Relaxed surfaces of TeSn4Ga20O40 (C2/m)

Miller indices refer to the conventional cell with roughly a = 12.1 Å, b = 15.5 Å, c = 9.6 Å, beta = 123.4°. A slab's termination, or an adsorbate's site, needn't be the most stable one. Unless it was free, the lattice is the bulk crystal's, which may come from another functional.

A (20-1) slab (40 Ga, 80 O, 8 Sn and 2 Te atoms), relaxed in r2SCAN:
130
Lattice="11.2133 0 0 0.4537 11.2041 0 0 0 26.653" pbc="T T F"
O 4.315 1.993 7.135
O 2.166 4.231 7.135
O 11.234 6.468 7.119
O 9.069 8.709 7.12
O 6.917 10.963 7.119
Ga 5.541 1.019 7.942
Ga 3.399 3.265 7.948
Ga 1.242 5.495 7.942
Ga 10.262 7.692 7.921
Ga 8.101 9.943 7.921
O 6.717 2.145 8.974
O 4.58 4.398 8.961
O 2.415 6.625 8.974
O 11.438 8.841 8.99
O 9.296 11.071 8.99
O 0.656 0.63 9.204
O 4.522 0.037 9.327
O 0.22 4.517 9.327
O 9.266 6.741 9.313
O 7.11 8.985 9.313
O 2.44 2.343 9.377
O 9.635 2.789 9.375
O 7.475 5.028 9.364
O 5.326 7.265 9.364
O 3.176 9.514 9.375
Ga 2.518 0.282 9.489
Ga 0.383 2.505 9.489
Ga 9.394 4.704 9.512
Ga 7.239 6.952 9.511
Ga 5.08 9.196 9.512
Sn 6.077 3.696 10.141
Sn 3.939 5.923 10.141
Sn 8.218 1.48 10.173
Sn 1.811 8.151 10.173
Te 10.794 10.366 10.151
O 6.868 0.14 10.989
O 4.753 2.404 11.044
O 2.595 4.652 11.044
O 0.418 6.857 10.989
O 9.445 9.07 10.958
Ga 5.008 0.518 11.222
Ga 0.721 4.983 11.222
Ga 9.754 7.165 11.228
Ga 7.554 9.456 11.228
Ga 2.882 2.768 11.254
O 2.862 0.589 11.376
O 0.705 2.836 11.376
O 7.587 3.039 11.405
O 9.728 5.081 11.376
O 5.466 5.249 11.396
O 7.603 7.302 11.379
O 3.343 7.458 11.405
O 5.471 9.514 11.376
O 9.618 0.886 11.517
O 1.275 9.574 11.517
Ga 10.824 1.824 12.521
Ga 8.669 4.031 12.523
Ga 6.523 6.264 12.514
Ga 4.378 8.498 12.523
Ga 2.26 10.741 12.521
O 5.11 0.561 13.149
O 0.767 5.083 13.149
O 2.981 2.862 13.198
O 9.884 7.352 13.157
O 7.746 9.578 13.157
O 0.737 0.708 13.455
O 9.821 3.009 13.504
O 7.639 5.196 13.496
O 5.501 7.422 13.496
O 3.404 9.691 13.504
Ga 4.107 1.747 14.132
Ga 1.911 4.033 14.132
Ga 11.006 6.276 14.13
Ga 8.861 8.51 14.139
Ga 6.716 10.743 14.13
O 5.313 2.684 15.137
O 2.897 5.201 15.137
O 7.344 0.531 15.248
O 0.828 7.316 15.248
O 3.013 0.735 15.277
O 0.856 2.981 15.277
O 9.914 5.26 15.278
O 7.781 7.473 15.274
O 9.919 9.526 15.257
O 5.657 9.693 15.278
Ga 0.836 0.803 15.399
Ga 9.923 3.052 15.431
Ga 7.831 5.319 15.425
Ga 5.631 7.609 15.425
Ga 3.451 9.792 15.431
O 10.178 1.166 15.609
O 1.577 10.122 15.609
O 8.063 3.43 15.664
O 5.94 5.704 15.695
O 3.754 7.918 15.664
Sn 6.713 2.091 16.48
Te 4.591 4.409 16.502
Sn 2.361 6.623 16.48
Sn 11.446 8.851 16.512
Sn 9.307 11.078 16.512
Ga 10.305 5.578 17.141
Ga 8.146 7.823 17.142
Ga 5.991 10.071 17.141
Ga 3.334 1.065 17.164
Ga 1.199 3.289 17.164
O 5.296 0.782 17.278
O 1.278 1.227 17.276
O 10.409 3.534 17.326
O 0.995 5.26 17.278
O 8.275 5.789 17.34
O 10.059 7.509 17.289
O 6.119 8.034 17.34
O 7.91 9.747 17.289
O 3.952 10.258 17.326
O 3.061 2.94 17.449
O 8.214 1.425 17.679
O 6.089 3.703 17.663
O 3.946 5.934 17.663
O 1.756 8.149 17.679
O 10.805 10.376 17.692
Ga 0.318 0.306 18.705
Ga 9.39 2.551 18.711
Ga 7.284 4.832 18.732
Ga 5.123 7.082 18.732
Ga 2.929 9.279 18.711
O 10.616 1.577 19.518
O 8.468 3.811 19.534
O 6.316 6.065 19.533
O 4.151 8.307 19.534
O 2.005 10.543 19.518
